Relaxed surfaces of Rh3PtGe4 (Pm)

Miller indices refer to the conventional cell with roughly a = 5.6 Å, b = 3.4 Å, c = 6.3 Å, beta = 90.1°. A slab's termination, or an adsorbate's site, needn't be the most stable one. Unless it was free, the lattice is the bulk crystal's, which may come from another functional.

A (011) slab (12 Ge, 3 Pt and 9 Rh atoms), relaxed in r2SCAN with the first 12 atoms held:
24
Lattice="5.5981 0 0 0.0228 7.2382 0 0 0 22.428" pbc="T T F"
Ge 3.827 0.6 6.193
Ge 4.571 4.181 6.177
Rh 0.029 2.087 6.813
Pt 2.73 5.704 6.831
Rh 2.864 2.641 7.041
Rh 5.515 6.261 7.051
Ge 1.067 4.139 7.836
Ge 1.66 0.587 7.87
Ge 4.559 2.359 8.965
Ge 3.91 6.028 8.993
Rh 0.021 0.295 9.815
Pt 2.809 3.914 9.815
Rh 2.815 0.787 10.043
Rh 0.022 4.427 10.055
Ge 1.063 2.321 10.886
Ge 1.711 5.998 10.934
Ge 4.547 0.558 12.055
Ge 3.964 4.211 12.087
Pt 2.818 2.101 12.89
Rh 0.108 5.722 12.858
Rh 2.872 6.281 13.041
Rh 0.049 2.662 13.061
Ge 1.045 0.539 13.709
Ge 1.799 4.21 13.714

A (011) slab with H added as an adsorbate (24 Ge, 1 H, 6 Pt and 18 Rh atoms), relaxed in r2SCAN with the first 24 atoms held:
49
Lattice="-5.5753 7.2382 0 -5.6209 -7.2382 0 0 0 22.428" pbc="T T F"
Ge -6.648 -3.058 6.177
Ge -7.369 0.6 6.193
Ge -1.771 0.6 6.193
Ge -6.625 4.181 6.177
Rh -5.592 -5.151 6.813
Pt -8.489 -1.534 6.831
Pt -2.891 -1.534 6.831
Rh -5.569 2.087 6.813
Rh -8.333 2.641 7.041
Rh -2.734 2.641 7.041
Rh -5.704 -0.977 7.051
Rh -5.681 6.261 7.051
Ge -4.554 -3.099 7.836
Ge -4.531 4.139 7.836
Ge -9.536 0.587 7.87
Ge -3.938 0.587 7.87
Ge -6.66 -4.879 8.965
Ge -7.309 -1.21 8.993
Ge -1.711 -1.21 8.993
Ge -6.637 2.359 8.965
Rh -5.6 -6.943 9.815
Pt -8.41 -3.324 9.815
Pt -2.812 -3.324 9.815
Rh -5.577 0.295 9.815
Rh -8.381 0.792 10.038
Rh -5.596 -2.817 10.059
Rh -2.782 0.778 10.056
Rh -5.572 4.435 10.078
Ge -4.55 -4.914 10.896
Ge -9.495 -1.235 10.919
Ge -3.905 -1.242 10.94
Ge -4.531 2.319 10.894
Ge -1.062 0.594 12.031
Ge -7.259 -3.005 12.086
Ge -6.648 0.573 12.053
Ge -7.233 4.211 12.064
Rh -5.491 -1.504 12.838
Pt -8.372 2.12 12.897
Pt -2.779 2.125 12.907
Rh -8.37 -0.929 13.032
Rh -5.555 5.763 12.955
Rh -5.578 -4.554 13.071
Rh -2.738 -0.947 13.143
Rh -5.545 2.678 13.066
Ge -3.824 -3.024 13.74
Ge -10.141 0.579 13.729
Ge -4.556 0.557 13.726
Ge -3.801 4.235 13.718
H -1.237 -1.215 14.094

A (011) slab with H added as an adsorbate (24 Ge, 1 H, 6 Pt and 18 Rh atoms), relaxed in r2SCAN with the first 24 atoms held:
49
Lattice="-5.5753 7.2382 0 -5.6209 -7.2382 0 0 0 22.428" pbc="T T F"
Ge -3.821 -3.019 6.19
Ge -10.153 0.548 6.194
Ge -4.555 0.548 6.194
Ge -3.798 4.219 6.19
Rh -5.581 -4.567 6.827
Rh -5.558 2.671 6.827
Rh -8.342 -0.948 6.857
Rh -2.744 -0.948 6.857
Rh -5.511 -1.505 7.048
Pt -8.38 2.113 7.012
Pt -2.782 2.113 7.012
Rh -5.488 5.733 7.048
Ge -7.255 -3.018 7.828
Ge -7.232 4.22 7.828
Ge -6.65 0.566 7.862
Ge -1.052 0.566 7.862
Ge -4.586 -4.902 8.998
Ge -9.483 -1.224 8.965
Ge -3.885 -1.224 8.965
Ge -4.563 2.336 8.998
Rh -5.6 -2.788 9.82
Rh -8.378 0.817 9.828
Rh -2.78 0.817 9.828
Rh -5.578 4.45 9.82
Pt -2.813 -3.298 10.046
Rh -5.599 -6.919 10.067
Pt -8.408 -3.308 10.063
Rh -5.577 0.336 10.085
Ge -6.676 -4.866 10.926
Ge -7.276 -1.194 10.889
Ge -1.679 -1.196 10.888
Ge -6.666 2.38 10.952
Ge -9.53 0.576 12.044
Ge -3.941 0.558 12.032
Ge -4.55 -3.114 12.077
Ge -4.521 4.144 12.058
Rh -8.306 2.638 12.843
Rh -5.668 6.25 12.842
Rh -5.697 -0.992 12.858
Rh -2.798 2.607 12.985
Rh -5.616 -5.173 13.073
Pt -8.47 -1.544 13.06
Pt -2.88 -1.548 13.063
Rh -5.554 2.08 13.184
Ge -6.642 -3.074 13.733
Ge -7.365 0.587 13.724
Ge -1.745 0.559 13.735
Ge -6.616 4.181 13.746
H -4.053 2.387 14.122

A (011) slab with H added as an adsorbate (24 Ge, 1 H, 6 Pt and 18 Rh atoms), relaxed in r2SCAN with the first 24 atoms held:
49
Lattice="-5.5753 7.2382 0 -5.6209 -7.2382 0 0 0 22.428" pbc="T T F"
Ge -3.821 -3.019 6.19
Ge -10.153 0.548 6.194
Ge -4.555 0.548 6.194
Ge -3.798 4.219 6.19
Rh -5.581 -4.567 6.827
Rh -5.558 2.671 6.827
Rh -8.342 -0.948 6.857
Rh -2.744 -0.948 6.857
Rh -5.511 -1.505 7.048
Pt -8.38 2.113 7.012
Pt -2.782 2.113 7.012
Rh -5.488 5.733 7.048
Ge -7.255 -3.018 7.828
Ge -7.232 4.22 7.828
Ge -6.65 0.566 7.862
Ge -1.052 0.566 7.862
Ge -4.586 -4.902 8.998
Ge -9.483 -1.224 8.965
Ge -3.885 -1.224 8.965
Ge -4.563 2.336 8.998
Rh -5.6 -2.788 9.82
Rh -8.378 0.817 9.828
Rh -2.78 0.817 9.828
Rh -5.578 4.45 9.82
Pt -8.41 -3.303 10.044
Rh -5.603 -6.91 10.071
Pt -2.813 -3.295 10.059
Rh -5.581 0.323 10.094
Ge -7.296 -1.196 10.871
Ge -1.686 -1.192 10.895
Ge -6.695 -4.868 10.957
Ge -6.675 2.377 10.96
Ge -9.533 0.578 12.045
Ge -3.932 0.62 12.021
Ge -4.532 -3.125 12.051
Ge -4.53 4.137 12.075
Rh -5.706 6.268 12.824
Rh -5.634 -0.993 12.919
Rh -8.332 2.638 12.883
Rh -2.736 2.65 12.87
Pt -8.463 -1.548 13.045
Rh -5.584 -5.156 13.106
Rh -5.575 2.085 13.105
Pt -2.886 -1.518 13.2
Ge -6.654 -3.074 13.734
Ge -7.364 0.586 13.711
Ge -1.766 0.618 13.742
Ge -6.618 4.18 13.741
H -4.376 -1.296 14.112

A (011) slab with H added as an adsorbate (24 Ge, 1 H, 6 Pt and 18 Rh atoms), relaxed in r2SCAN with the first 24 atoms held:
49
Lattice="-5.5753 7.2382 0 -5.6209 -7.2382 0 0 0 22.428" pbc="T T F"
Ge -3.821 -3.019 6.19
Ge -10.153 0.548 6.194
Ge -4.555 0.548 6.194
Ge -3.798 4.219 6.19
Rh -5.581 -4.567 6.827
Rh -5.558 2.671 6.827
Rh -8.342 -0.948 6.857
Rh -2.744 -0.948 6.857
Rh -5.511 -1.505 7.048
Pt -8.38 2.113 7.012
Pt -2.782 2.113 7.012
Rh -5.488 5.733 7.048
Ge -7.255 -3.018 7.828
Ge -7.232 4.22 7.828
Ge -6.65 0.566 7.862
Ge -1.052 0.566 7.862
Ge -4.586 -4.902 8.998
Ge -9.483 -1.224 8.965
Ge -3.885 -1.224 8.965
Ge -4.563 2.336 8.998
Rh -5.6 -2.788 9.82
Rh -8.378 0.817 9.828
Rh -2.78 0.817 9.828
Rh -5.578 4.45 9.82
Pt -8.419 -3.298 10.045
Pt -2.822 -3.299 10.031
Rh -5.598 -6.908 10.056
Rh -5.575 0.328 10.074
Ge -6.701 -4.865 10.933
Ge -7.283 -1.196 10.875
Ge -1.669 -1.2 10.873
Ge -6.681 2.378 10.923
Ge -9.53 0.571 12.043
Ge -4.549 -3.126 12.09
Ge -3.909 0.52 12.057
Ge -4.581 4.121 12.139
Rh -5.706 -1.003 12.822
Rh -8.32 2.622 12.835
Rh -2.742 2.607 12.84
Rh -5.675 6.27 12.787
Pt -8.484 -1.555 13.04
Pt -2.853 -1.596 13.034
Rh -5.57 2.035 13.004
Rh -5.606 -5.173 13.061
Ge -6.659 -3.085 13.718
Ge -1.753 0.545 13.725
Ge -7.364 0.581 13.712
Ge -6.624 4.137 13.896
H -6.295 4.179 15.403
